Relaxed structures from a DFT study of C on Si's site next to P on Si's site in Si3N4 (P63/m)

They can include metastable forms and reference structures, such as a clean host or a free molecule. Learned potentials proposed many of the starting structures, and made any amorphous part.

A periodic cell (CN96PSi70, charge +1), relaxed in HSE06:
168
Lattice="0 -13.1593 0 11.3963 -6.5797 0 -3.7988 6.5797 11.6104" pbc="T T T"
N 8.618 -15.351 0.72
Si 5.398 -14.672 0.731
Si 10.015 -14.323 0.7
N 5.229 -12.937 0.746
N 1.386 -11.179 0.73
N 8.967 -11.193 0.719
Si -0.21 -10.495 0.721
N 0 -8.78 0.715
N 4.806 -8.764 0.733
Si 1.582 -8.095 0.719
Si 9.195 -8.092 0.737
N 1.4 -6.373 0.727
N 8.984 -6.374 0.724
Si 3.579 -3.905 0.734
N 1.032 -2.177 0.727
N 3.808 -2.189 0.73
Si 2.426 -1.148 0.729
Si 7.401 -10.465 0.751
N 7.588 -8.748 0.787
Si 6.184 -7.754 0.828
N 5.162 -4.638 0.759
N 10.379 -17.582 2.175
Si 7.809 -15.857 2.169
N 6.231 -15.139 2.177
N 9.988 -13.382 2.159
N 2.406 -13.344 2.178
Si 5.194 -12.004 2.2
Si 9.805 -11.664 2.158
Si 2.224 -11.621 2.182
N 3.832 -10.93 2.219
Si 4.001 -9.219 2.165
N 2.424 -8.535 2.181
N 10.049 -8.532 2.17
Si 8.981 -5.451 2.186
Si 1.366 -5.425 2.179
Si 5.978 -5.04 2.226
N -0.015 -4.387 2.189
N 2.76 -4.395 2.181
N 7.583 -4.425 2.181
Si 0.219 -2.667 2.18
N 6.625 -10.98 2.254
N 5.971 -6.84 2.41
N 8.616 -15.366 3.624
Si 5.393 -14.693 3.629
Si 10.006 -14.328 3.617
N 5.215 -12.964 3.628
N 8.919 -11.294 3.622
N 1.388 -11.175 3.633
Si -0.211 -10.497 3.627
P 7.458 -10.468 3.626
N 7.706 -8.947 3.629
N -0.007 -8.782 3.622
N 4.83 -8.547 3.628
Si 1.571 -8.094 3.628
Si 9.173 -8.145 3.628
C 5.63 -7.434 3.629
N 1.4 -6.374 3.631
N 8.984 -6.41 3.625
N 5.142 -4.532 3.629
Si 3.542 -3.868 3.632
N 1.033 -2.171 3.633
N 3.79 -2.168 3.633
Si 2.417 -1.127 3.638
N 5.97 -6.84 4.848
N 6.624 -10.981 4.997
N 3.832 -10.93 5.039
Si 5.977 -5.041 5.032
Si 5.194 -12.004 5.055
Si 2.224 -11.622 5.085
Si 4.001 -9.219 5.09
N 2.424 -8.535 5.074
N -1.409 -6.802 5.075
Si 8.98 -5.451 5.065
Si 1.367 -5.425 5.083
Si -1.591 -5.084 5.084
N -0.014 -4.386 5.071
N 2.76 -4.393 5.084
N 7.582 -4.425 5.07
Si 0.22 -2.666 5.085
Si 7.807 -2.698 5.08
N -1.347 -1.951 5.086
N 6.229 -1.98 5.08
N 2.408 -0.185 5.099
N -1.017 2.155 5.076
Si 6.184 -7.754 6.429
N 8.616 -15.353 6.528
N 5.229 -12.938 6.511
N 1.388 -11.183 6.539
N 8.968 -11.188 6.522
Si -0.209 -10.497 6.53
Si 7.4 -10.465 6.5
N 0 -8.782 6.525
N 4.807 -8.765 6.522
N 7.587 -8.748 6.47
Si 1.582 -8.095 6.536
Si 9.195 -8.093 6.518
Si -1.382 -7.746 6.529
N 1.404 -6.372 6.536
N 8.979 -6.375 6.526
N 5.159 -4.639 6.5
Si 3.579 -3.902 6.532
N 1.032 -2.173 6.539
N 3.809 -2.188 6.54
Si 5.398 -1.513 6.527
Si 2.428 -1.146 6.554
N 6.581 -10.968 7.948
N 6.178 -6.793 7.894
Si 5.184 -11.998 7.971
N 3.799 -10.967 7.972
Si 4.001 -9.256 7.984
N 2.425 -8.543 7.982
N -1.411 -6.787 7.975
Si 1.379 -5.421 7.989
Si -1.59 -5.061 7.98
Si 6.001 -5.067 7.956
N -0.001 -4.381 7.985
N 2.78 -4.398 7.99
N 7.588 -4.387 7.977
Si 0.214 -2.665 7.985
Si 7.806 -2.674 7.985
N -1.376 -1.966 7.976
N 6.224 -1.963 7.982
N 2.399 -0.206 8.019
Si -2.427 1.155 7.978
Si 2.209 1.516 8
N -1.015 2.162 7.982
Si 7.386 -10.484 9.417
N 0.001 -8.774 9.431
N 4.818 -8.751 9.42
N 7.596 -8.769 9.405
Si 1.589 -8.094 9.437
Si -1.38 -7.734 9.432
Si 6.218 -7.729 9.383
N 1.415 -6.367 9.444
N -2.428 -4.611 9.429
N 5.166 -4.623 9.415
Si 3.588 -3.902 9.445
N 1.018 -2.165 9.446
Si -2.21 -1.514 9.426
Si 5.392 -1.513 9.436
N -2.401 0.208 9.431
N 5.21 0.213 9.424
Si -0.211 2.668 9.438
N -2.782 4.405 9.435
N 3.802 -2.188 9.463
Si 2.423 -1.149 9.485
N 1.374 1.959 9.455
Si 5.175 -12.003 10.881
N 3.794 -10.965 10.882
N 6.583 -10.99 10.874
Si 4.01 -9.251 10.876
N 2.428 -8.542 10.887
N -1.403 -6.784 10.884
N 6.185 -6.79 10.853
Si 1.386 -5.418 10.896
Si -1.592 -5.062 10.883
Si 6.006 -5.064 10.868
N 0 -4.386 10.897
N 2.782 -4.386 10.914
N 7.593 -4.384 10.887
Si 0.202 -2.674 10.88
Si 7.809 -2.669 10.89
N -1.376 -1.964 10.883
N 6.221 -1.967 10.89
Si -2.424 1.156 10.884
Si 2.207 1.513 10.913
N -1.019 2.173 10.89
N 2.385 -0.212 10.974

A periodic cell (CN96PSi70, net moment 1 μB), relaxed in HSE06:
168
Lattice="0 -13.1593 0 11.3963 -6.5797 0 -3.7988 6.5797 11.6104" pbc="T T T"
N 8.63 -15.328 0.731
Si 5.38 -14.672 0.729
Si 10.031 -14.302 0.735
N 5.207 -12.94 0.731
N 1.396 -11.159 0.734
N 8.949 -11.158 0.714
Si -0.2 -10.474 0.738
Si 7.361 -10.467 0.715
N 4.907 -8.706 0.71
N 7.538 -8.718 0.696
Si 1.628 -8.084 0.749
Si 9.17 -8.073 0.729
P 6.233 -7.67 0.707
N 1.401 -6.364 0.728
N 9.042 -6.36 0.724
N 5.158 -4.541 0.679
Si 3.57 -3.878 0.709
N 3.777 -2.164 0.724
N 0.979 -2.128 0.741
Si 2.402 -1.122 0.734
N 0.028 -8.757 0.751
N 6.253 -6.713 1.907
Si 6.013 -5.08 2.1
N 10.382 -17.558 2.182
Si 7.812 -15.823 2.181
N 6.226 -15.115 2.175
N 2.413 -13.323 2.181
N 9.97 -13.345 2.183
Si 5.18 -11.99 2.183
Si 2.244 -11.587 2.187
Si 9.779 -11.616 2.176
N 6.576 -10.958 2.177
N 3.842 -10.89 2.202
Si 4.14 -9.166 2.233
N 9.931 -8.576 2.2
N 2.516 -8.497 2.199
Si 1.363 -5.407 2.173
Si 8.964 -5.414 2.178
N -0.024 -4.367 2.175
N 2.762 -4.387 2.157
N 7.596 -4.366 2.169
Si 0.162 -2.647 2.185
N 8.623 -15.342 3.637
Si 5.387 -14.68 3.626
Si 10.02 -14.308 3.63
N 5.203 -12.952 3.628
N 1.386 -11.168 3.634
N 8.943 -11.149 3.63
Si -0.207 -10.477 3.63
N 0.02 -8.76 3.623
Si 1.617 -8.083 3.632
Si 9.081 -8.079 3.649
N 1.393 -6.363 3.621
N 9.007 -6.364 3.625
N 5.161 -4.684 3.573
Si 3.598 -3.929 3.604
N 3.797 -2.204 3.618
N 0.99 -2.137 3.618
Si 2.422 -1.148 3.617
Si 7.344 -10.468 3.655
N 4.982 -8.714 3.73
N 7.445 -8.724 3.737
C 6.226 -8.029 4.04
N 6.208 -6.96 5.023
Si 6.007 -5.2 4.992
Si 5.167 -12.02 5.09
Si 2.21 -11.641 5.082
N 3.799 -10.966 5.088
N 6.569 -11.01 5.102
Si 4.042 -9.253 5.115
N 2.457 -8.535 5.081
N -1.416 -6.777 5.077
Si 1.368 -5.419 5.071
Si 8.978 -5.435 5.078
Si -1.601 -5.051 5.075
N -0.011 -4.374 5.07
N 2.779 -4.415 5.056
N 7.575 -4.434 5.066
Si 0.183 -2.654 5.065
Si 7.798 -2.711 5.076
N -1.416 -1.976 5.071
N 6.224 -1.98 5.074
N 2.404 -0.208 5.075
N -1.02 2.176 5.078
N 8.615 -15.355 6.525
N 5.196 -12.972 6.539
N 1.37 -11.198 6.531
N 8.972 -11.206 6.537
Si -0.213 -10.487 6.529
Si 7.388 -10.513 6.547
N 0.004 -8.772 6.522
Si 1.598 -8.099 6.528
Si 9.183 -8.11 6.543
Si 6.228 -7.786 6.548
Si -1.385 -7.738 6.525
N 1.402 -6.376 6.522
N 9.009 -6.386 6.533
N 5.175 -4.717 6.47
Si 3.611 -3.952 6.5
N 1.005 -2.17 6.516
N 3.807 -2.229 6.521
Si 5.39 -1.537 6.527
Si 2.428 -1.177 6.513
N 4.823 -8.786 6.576
N 7.61 -8.809 6.576
Si 5.175 -12.02 7.99
N 3.793 -10.982 7.996
N 6.582 -11.007 7.999
Si 4.004 -9.268 8.01
N 2.424 -8.551 7.989
N -1.413 -6.794 7.982
N 6.208 -6.809 7.985
Si 1.383 -5.433 7.974
Si -1.586 -5.07 7.984
Si 6.012 -5.093 7.95
N 0.004 -4.394 7.98
N 2.791 -4.424 7.961
N 7.595 -4.397 7.977
Si 0.21 -2.681 7.97
Si 7.81 -2.684 7.983
N -1.366 -1.97 7.993
N 6.224 -1.984 7.981
N 2.401 -0.224 7.965
Si -2.42 1.146 7.98
Si 2.205 1.501 7.976
N -1.023 2.174 7.978
Si 7.395 -10.487 9.441
N -0.001 -8.776 9.435
Si 1.588 -8.099 9.438
Si -1.383 -7.734 9.438
Si 6.225 -7.738 9.447
N 1.404 -6.374 9.433
N -2.413 -4.602 9.435
N 5.173 -4.629 9.407
Si 3.594 -3.924 9.411
N 1.027 -2.19 9.418
N 3.805 -2.21 9.421
Si -2.197 -1.518 9.448
Si 5.39 -1.528 9.432
Si 2.427 -1.184 9.399
N -2.388 0.205 9.437
N 5.208 0.195 9.443
N 1.364 1.938 9.426
Si -0.215 2.667 9.429
N -2.791 4.411 9.44
N 4.822 -8.762 9.451
N 7.609 -8.774 9.46
Si 5.193 -12.001 10.887
N 3.798 -10.977 10.885
N 6.592 -10.979 10.894
Si 4.01 -9.255 10.901
N 2.427 -8.54 10.89
N -1.413 -6.769 10.882
N 6.191 -6.777 10.892
Si 1.381 -5.425 10.884
Si 5.999 -5.053 10.875
Si -1.583 -5.044 10.89
N 0.013 -4.371 10.904
N 2.778 -4.398 10.871
N 7.588 -4.378 10.889
Si 0.237 -2.663 10.881
Si 7.796 -2.663 10.894
N 6.2 -1.98 10.895
N -1.338 -1.947 10.902
N 2.383 -0.247 10.865
Si -2.43 1.159 10.884
Si 2.202 1.518 10.883
N -1.039 2.191 10.875

A periodic cell (CN96PSi70, charge -1), relaxed in HSE06:
168
Lattice="0 -13.1593 0 11.3963 -6.5797 0 -3.7988 6.5797 11.6104" pbc="T T T"
N 8.629 -15.328 0.727
Si 5.379 -14.669 0.732
Si 10.034 -14.305 0.708
N 5.205 -12.938 0.732
N 1.397 -11.16 0.735
N 8.954 -11.166 0.7
Si -0.201 -10.476 0.736
Si 7.366 -10.47 0.715
N 0.029 -8.761 0.744
N 4.908 -8.706 0.718
N 7.539 -8.721 0.693
Si 9.168 -8.076 0.736
P 6.233 -7.672 0.725
N 1.403 -6.367 0.728
N 9.042 -6.363 0.727
N 5.158 -4.545 0.68
Si 3.572 -3.88 0.71
N 3.776 -2.164 0.728
N 0.976 -2.13 0.742
Si 2.399 -1.123 0.737
Si 1.628 -8.089 0.75
N 6.249 -6.718 1.924
Si 6.013 -5.083 2.106
N 10.381 -17.558 2.18
Si 7.813 -15.822 2.178
N 6.228 -15.11 2.175
N 2.408 -13.319 2.181
N 9.983 -13.349 2.162
Si 5.183 -11.981 2.185
Si 2.25 -11.58 2.189
Si 9.783 -11.623 2.165
N 6.587 -10.966 2.177
N 3.845 -10.884 2.201
N 9.928 -8.579 2.206
N 2.509 -8.502 2.199
Si 1.364 -5.409 2.173
Si 8.964 -5.418 2.184
N -0.021 -4.368 2.171
N 2.761 -4.385 2.157
N 7.599 -4.365 2.167
Si 0.157 -2.648 2.189
Si 4.149 -9.147 2.258
N 8.622 -15.321 3.629
Si 5.386 -14.674 3.625
Si 10.027 -14.305 3.616
N 5.2 -12.949 3.626
N 1.384 -11.171 3.634
N 8.954 -11.17 3.623
Si -0.208 -10.478 3.63
N 0.017 -8.762 3.614
Si 1.615 -8.088 3.633
N 1.397 -6.365 3.621
N 9.018 -6.363 3.628
N 5.168 -4.622 3.558
Si 3.596 -3.913 3.601
N 3.792 -2.189 3.619
N 0.993 -2.142 3.617
Si 2.415 -1.142 3.619
Si 7.36 -10.464 3.66
N 4.943 -8.7 3.748
N 7.456 -8.739 3.743
Si 9.061 -8.086 3.662
C 6.22 -8.203 4.397
N 6.265 -6.824 4.976
Si 6.023 -5.137 4.975
Si 5.171 -12.019 5.093
Si 2.206 -11.645 5.086
N 3.792 -10.985 5.093
N 6.587 -11.034 5.104
Si 4.028 -9.266 5.116
N 2.429 -8.558 5.084
N -1.402 -6.784 5.072
Si 1.377 -5.42 5.071
Si 8.971 -5.432 5.079
Si -1.591 -5.058 5.07
N -0.002 -4.377 5.07
N 2.783 -4.41 5.053
N 7.597 -4.39 5.064
Si 0.186 -2.655 5.069
Si 7.807 -2.682 5.075
N -1.398 -1.968 5.076
N 6.227 -1.963 5.074
N 2.388 -0.212 5.079
N -1.019 2.18 5.077
Si 6.219 -7.894 6.32
N 8.612 -15.338 6.532
N 5.19 -12.972 6.543
N 1.363 -11.206 6.537
N 8.986 -11.23 6.535
Si -0.218 -10.49 6.531
Si 7.408 -10.52 6.546
N -0.003 -8.776 6.529
Si 1.592 -8.107 6.532
Si -1.384 -7.737 6.526
N 1.408 -6.38 6.522
N 9.034 -6.383 6.531
N 5.186 -4.675 6.458
Si 3.62 -3.946 6.497
N 1.014 -2.18 6.521
N 3.806 -2.222 6.521
Si 5.39 -1.534 6.53
Si 2.427 -1.178 6.518
N 4.755 -8.789 6.591
N 7.655 -8.834 6.615
Si 9.194 -8.111 6.551
N 6.203 -6.859 7.904
Si 6.012 -5.156 7.916
Si 5.173 -12.017 7.992
N 3.786 -10.987 8.009
N 6.59 -11.021 7.998
Si 3.983 -9.264 8.018
N 2.396 -8.564 8.002
N -1.404 -6.797 7.987
Si 1.39 -5.436 7.974
Si -1.578 -5.074 7.985
N 0.011 -4.398 7.984
N 2.797 -4.427 7.956
N 7.589 -4.41 7.971
Si 0.219 -2.684 7.978
Si 7.803 -2.698 7.981
N -1.345 -1.963 8.003
N 6.226 -1.978 7.983
N 2.397 -0.229 7.973
Si -2.425 1.139 7.977
Si 2.203 1.496 7.982
N -1.028 2.176 7.982
Si 7.396 -10.488 9.437
N -0.011 -8.78 9.449
Si 1.577 -8.101 9.446
Si -1.391 -7.739 9.441
Si 6.222 -7.739 9.377
N 1.405 -6.375 9.436
N 5.178 -4.653 9.386
N -2.408 -4.604 9.435
Si 3.608 -3.936 9.405
N 1.037 -2.199 9.428
N 3.812 -2.218 9.42
Si -2.197 -1.523 9.448
Si 5.393 -1.529 9.433
Si 2.434 -1.191 9.409
N -2.383 0.201 9.438
N 5.204 0.192 9.446
N 1.358 1.931 9.431
Si -0.22 2.663 9.432
N -2.797 4.405 9.44
N 4.816 -8.769 9.451
N 7.612 -8.78 9.463
Si 5.192 -12.004 10.889
N 3.796 -10.979 10.889
N 6.594 -10.986 10.893
Si 4.011 -9.255 10.897
N 2.423 -8.542 10.894
N -1.418 -6.771 10.884
N 6.195 -6.79 10.859
Si 1.385 -5.424 10.885
Si 5.999 -5.07 10.855
Si -1.581 -5.044 10.891
N 0.015 -4.373 10.906
N 2.785 -4.403 10.867
N 7.587 -4.383 10.887
Si 0.241 -2.664 10.891
Si 7.793 -2.669 10.895
N 6.2 -1.981 10.899
N -1.335 -1.949 10.904
N 2.388 -0.252 10.873
Si -2.431 1.154 10.883
Si 2.202 1.512 10.886
N -1.041 2.189 10.879

A periodic cell (CN96PSi70, charge +1), relaxed in DD-r2SCAN (24.8% exact exchange):
168
Lattice="0 -13.1054 0 11.3496 -6.5527 0 -3.7832 6.5527 11.5686" pbc="T T T"
N 8.578 -15.29 0.717
Si 5.372 -14.611 0.728
Si 9.97 -14.268 0.698
N 5.205 -12.883 0.743
N 1.38 -11.135 0.727
N 8.929 -11.149 0.717
Si -0.209 -10.453 0.718
Si 7.371 -10.424 0.747
N -0.002 -8.745 0.713
N 4.783 -8.73 0.729
Si 1.573 -8.06 0.717
Si 9.154 -8.057 0.734
N 1.392 -6.346 0.724
N 8.944 -6.346 0.721
Si 3.565 -3.89 0.731
N 1.023 -2.17 0.725
N 3.79 -2.181 0.727
Si 2.411 -1.147 0.726
N 7.555 -8.714 0.784
Si 6.156 -7.727 0.824
N 5.14 -4.621 0.756
N 10.335 -17.51 2.167
Si 7.772 -15.791 2.161
N 6.2 -15.076 2.169
N 2.394 -13.293 2.17
N 9.944 -13.33 2.151
Si 5.172 -11.954 2.192
Si 2.213 -11.578 2.174
Si 9.763 -11.619 2.151
N 3.814 -10.886 2.21
N 6.596 -10.934 2.245
Si 3.981 -9.182 2.156
N 2.411 -8.5 2.173
N 10.003 -8.496 2.162
Si 1.359 -5.402 2.171
Si 8.943 -5.427 2.178
Si 5.952 -5.022 2.217
N -0.018 -4.37 2.181
N 2.748 -4.376 2.173
N 7.549 -4.407 2.173
Si 0.212 -2.656 2.172
N 5.946 -6.815 2.399
N 8.576 -15.304 3.611
Si 5.368 -14.63 3.615
Si 9.962 -14.272 3.604
N 5.191 -12.909 3.615
N 8.881 -11.247 3.609
N 1.382 -11.132 3.62
Si -0.21 -10.456 3.613
P 7.425 -10.426 3.613
N 7.673 -8.911 3.616
N -0.008 -8.747 3.609
N 4.808 -8.518 3.615
Si 1.562 -8.059 3.614
Si 9.131 -8.109 3.615
C 5.605 -7.407 3.615
N 8.943 -6.381 3.612
N 1.392 -6.346 3.617
N 5.121 -4.517 3.616
Si 3.529 -3.854 3.619
N 1.024 -2.164 3.619
N 3.772 -2.16 3.62
Si 2.403 -1.126 3.625
N 5.946 -6.815 4.833
Si 5.172 -11.954 5.037
N 3.814 -10.887 5.022
N 6.596 -10.935 4.98
Si 8.942 -5.428 5.047
Si 5.951 -5.023 5.015
Si 2.213 -11.578 5.067
Si 3.981 -9.183 5.072
N 2.411 -8.5 5.055
N -1.405 -6.777 5.056
Si 1.36 -5.401 5.064
Si -1.586 -5.066 5.066
N -0.017 -4.369 5.053
N 2.748 -4.375 5.065
N 7.548 -4.407 5.051
Si 0.213 -2.655 5.066
Si 7.771 -2.687 5.061
N 6.199 -1.971 5.061
N -1.346 -1.943 5.068
N 2.395 -0.188 5.08
N -1.014 2.147 5.058
N 7.554 -8.714 6.447
Si 6.156 -7.727 6.407
N 8.577 -15.292 6.504
N 5.205 -12.883 6.487
N 1.382 -11.139 6.515
N 8.93 -11.145 6.498
Si -0.208 -10.456 6.506
Si 7.37 -10.424 6.477
N -0.002 -8.746 6.501
N 4.784 -8.732 6.499
Si 1.573 -8.06 6.511
Si 9.154 -8.058 6.495
Si -1.38 -7.717 6.505
N 1.395 -6.344 6.512
N 8.94 -6.348 6.502
N 5.138 -4.621 6.476
Si 3.564 -3.888 6.508
N 1.023 -2.166 6.515
N 3.791 -2.18 6.516
Si 5.373 -1.505 6.504
Si 2.413 -1.144 6.53
Si 5.162 -11.948 7.943
N 3.781 -10.923 7.943
N 6.553 -10.923 7.919
N -1.408 -6.763 7.946
N 6.152 -6.768 7.866
Si 5.976 -5.05 7.927
N 7.555 -4.37 7.948
N -1.374 -1.957 7.947
Si -2.418 1.151 7.95
Si 3.98 -9.218 7.955
N 2.41 -8.508 7.953
Si 1.372 -5.398 7.96
Si -1.585 -5.044 7.951
N -0.004 -4.364 7.956
N 2.768 -4.38 7.961
Si 0.208 -2.654 7.956
Si 7.769 -2.664 7.956
N 6.194 -1.955 7.953
N 2.387 -0.208 7.989
Si 2.199 1.506 7.97
N -1.011 2.154 7.953
Si 6.189 -7.701 9.349
Si 7.356 -10.443 9.383
N -0.001 -8.739 9.397
N 4.794 -8.718 9.386
N 7.563 -8.735 9.371
Si 1.579 -8.059 9.403
Si -1.379 -7.705 9.398
N 1.406 -6.34 9.41
N -2.418 -4.595 9.395
N 5.145 -4.606 9.382
Si 3.574 -3.888 9.41
N 1.009 -2.159 9.411
N 3.784 -2.18 9.429
Si -2.205 -1.506 9.392
Si 5.367 -1.505 9.402
N -2.394 0.208 9.397
N 5.186 0.213 9.39
N 1.368 1.949 9.421
Si -0.21 2.656 9.403
N -2.775 4.385 9.401
Si 2.409 -1.148 9.45
Si 5.153 -11.953 10.842
N 3.775 -10.921 10.843
N 6.555 -10.945 10.835
Si 3.989 -9.214 10.836
N 2.414 -8.507 10.847
N -1.4 -6.759 10.845
N 6.157 -6.765 10.814
Si -1.587 -5.044 10.844
Si 5.98 -5.047 10.829
N 7.559 -4.367 10.848
Si 0.196 -2.664 10.841
N -1.375 -1.956 10.843
Si -2.414 1.152 10.845
Si 1.379 -5.394 10.856
N -0.003 -4.369 10.857
N 2.77 -4.368 10.874
Si 7.772 -2.659 10.851
N 6.191 -1.958 10.851
N 2.374 -0.215 10.934
Si 2.196 1.503 10.873
N -1.015 2.164 10.85

A periodic cell (CN96PSi70, net moment 1 μB), relaxed in DD-r2SCAN (24.8% exact exchange):
168
Lattice="0 -13.1054 0 11.3496 -6.5527 0 -3.7832 6.5527 11.5686" pbc="T T T"
N 8.592 -15.27 0.728
Si 5.357 -14.612 0.726
Si 9.988 -14.249 0.732
N 5.185 -12.888 0.728
N 1.392 -11.118 0.731
N 8.915 -11.116 0.711
Si -0.197 -10.435 0.735
Si 7.334 -10.428 0.713
N 0.028 -8.724 0.747
N 4.885 -8.676 0.707
N 7.508 -8.686 0.691
Si 1.62 -8.051 0.746
Si 9.132 -8.04 0.726
P 6.206 -7.646 0.704
N 1.395 -6.339 0.725
N 9.004 -6.335 0.721
N 5.14 -4.526 0.677
Si 3.558 -3.866 0.706
N 3.762 -2.158 0.721
N 0.974 -2.125 0.737
Si 2.391 -1.123 0.73
N 6.228 -6.688 1.894
Si 5.989 -5.064 2.093
N 2.754 -4.371 2.15
N 10.341 -17.488 2.173
Si 7.777 -15.761 2.173
N 6.199 -15.055 2.167
N 2.403 -13.274 2.173
N 9.93 -13.296 2.175
Si 5.161 -11.942 2.175
Si 9.74 -11.575 2.168
Si 2.235 -11.546 2.179
N 6.551 -10.916 2.168
N 3.826 -10.85 2.193
Si 4.119 -9.132 2.224
N 2.502 -8.465 2.19
N 9.89 -8.542 2.191
Si 1.359 -5.385 2.165
Si 8.929 -5.392 2.17
N -0.023 -4.352 2.167
N 7.566 -4.35 2.161
Si 0.16 -2.639 2.177
N 8.586 -15.283 3.624
Si 5.364 -14.62 3.612
Si 9.978 -14.255 3.616
N 5.181 -12.899 3.614
N 1.383 -11.126 3.62
N 8.909 -11.109 3.617
Si -0.204 -10.438 3.616
Si 7.317 -10.428 3.641
N 0.02 -8.727 3.61
Si 1.61 -8.05 3.618
Si 9.045 -8.046 3.634
N 1.388 -6.337 3.608
N 8.968 -6.339 3.611
N 5.142 -4.669 3.561
Si 3.586 -3.916 3.592
N 3.782 -2.197 3.605
N 0.985 -2.133 3.605
Si 2.41 -1.148 3.604
N 4.956 -8.683 3.714
N 7.42 -8.694 3.72
C 6.201 -7.99 4.013
N 6.182 -6.934 5.01
Si 5.983 -5.182 4.975
N 2.77 -4.398 5.038
N 7.544 -4.418 5.048
Si 0.18 -2.646 5.047
Si 5.148 -11.971 5.072
Si 2.203 -11.598 5.063
N 6.544 -10.966 5.083
N 3.784 -10.924 5.069
Si 4.023 -9.217 5.095
N 2.445 -8.502 5.063
N -1.409 -6.755 5.059
Si 1.365 -5.397 5.053
Si 8.943 -5.414 5.059
Si -1.594 -5.036 5.057
N -0.011 -4.36 5.051
Si 7.763 -2.702 5.057
N -1.411 -1.969 5.052
N 6.196 -1.974 5.056
N 2.394 -0.213 5.056
N -1.014 2.165 5.059
N 5.156 -4.699 6.448
N 8.578 -15.296 6.502
N 5.175 -12.92 6.515
N 1.367 -11.156 6.507
N 8.937 -11.164 6.513
Si 7.36 -10.473 6.524
Si -0.209 -10.448 6.505
N 0.004 -8.74 6.499
Si 1.591 -8.066 6.505
Si 9.145 -8.078 6.519
Si 6.201 -7.759 6.527
Si -1.381 -7.712 6.501
N 1.397 -6.35 6.498
N 8.972 -6.36 6.509
Si 3.598 -3.938 6.477
N 1 -2.166 6.492
N 3.791 -2.221 6.498
Si 5.367 -1.531 6.503
Si 2.416 -1.176 6.49
N 4.802 -8.755 6.552
N 7.578 -8.776 6.552
Si 1.378 -5.411 7.945
Si 5.988 -5.076 7.923
N 2.781 -4.407 7.933
N 7.564 -4.382 7.948
Si 0.206 -2.673 7.941
N 2.391 -0.228 7.936
Si 2.197 1.489 7.947
N -1.016 2.163 7.949
Si 5.156 -11.972 7.961
N 6.557 -10.964 7.97
N 3.778 -10.941 7.967
Si 3.986 -9.233 7.98
N 2.413 -8.518 7.959
N -1.407 -6.771 7.953
N 6.182 -6.786 7.957
Si -1.579 -5.055 7.954
N 0.003 -4.379 7.951
Si 7.775 -2.676 7.953
N -1.363 -1.964 7.964
N 6.196 -1.978 7.952
Si -2.408 1.14 7.951
Si 7.367 -10.448 9.407
N -0.001 -8.743 9.401
N 4.8 -8.73 9.417
N 7.578 -8.741 9.426
Si 1.581 -8.066 9.403
Si -1.379 -7.707 9.403
Si 6.198 -7.712 9.413
N 1.398 -6.348 9.399
N -2.401 -4.587 9.401
N 5.154 -4.614 9.374
Si 3.582 -3.911 9.378
N 1.021 -2.185 9.384
N 3.789 -2.204 9.386
Si -2.189 -1.512 9.413
Si 5.367 -1.522 9.397
Si 2.415 -1.184 9.365
N -2.379 0.203 9.403
N 5.187 0.193 9.408
N 1.36 1.927 9.391
Si -0.211 2.653 9.395
N -2.781 4.389 9.406
Si 5.173 -11.953 10.848
N 3.782 -10.935 10.846
N -1.407 -6.747 10.843
Si 1.377 -5.404 10.844
Si 5.975 -5.038 10.836
N 2.769 -4.382 10.832
N 7.557 -4.363 10.849
Si 0.234 -2.655 10.841
N 2.373 -0.252 10.825
Si -2.417 1.154 10.845
Si 2.193 1.507 10.843
N -1.032 2.18 10.836
N 6.567 -10.935 10.855
Si 3.991 -9.22 10.861
N 2.415 -8.507 10.851
N 6.166 -6.754 10.853
Si -1.575 -5.029 10.85
N 0.013 -4.356 10.864
Si 7.762 -2.654 10.854
N 6.173 -1.974 10.855
N -1.335 -1.941 10.862
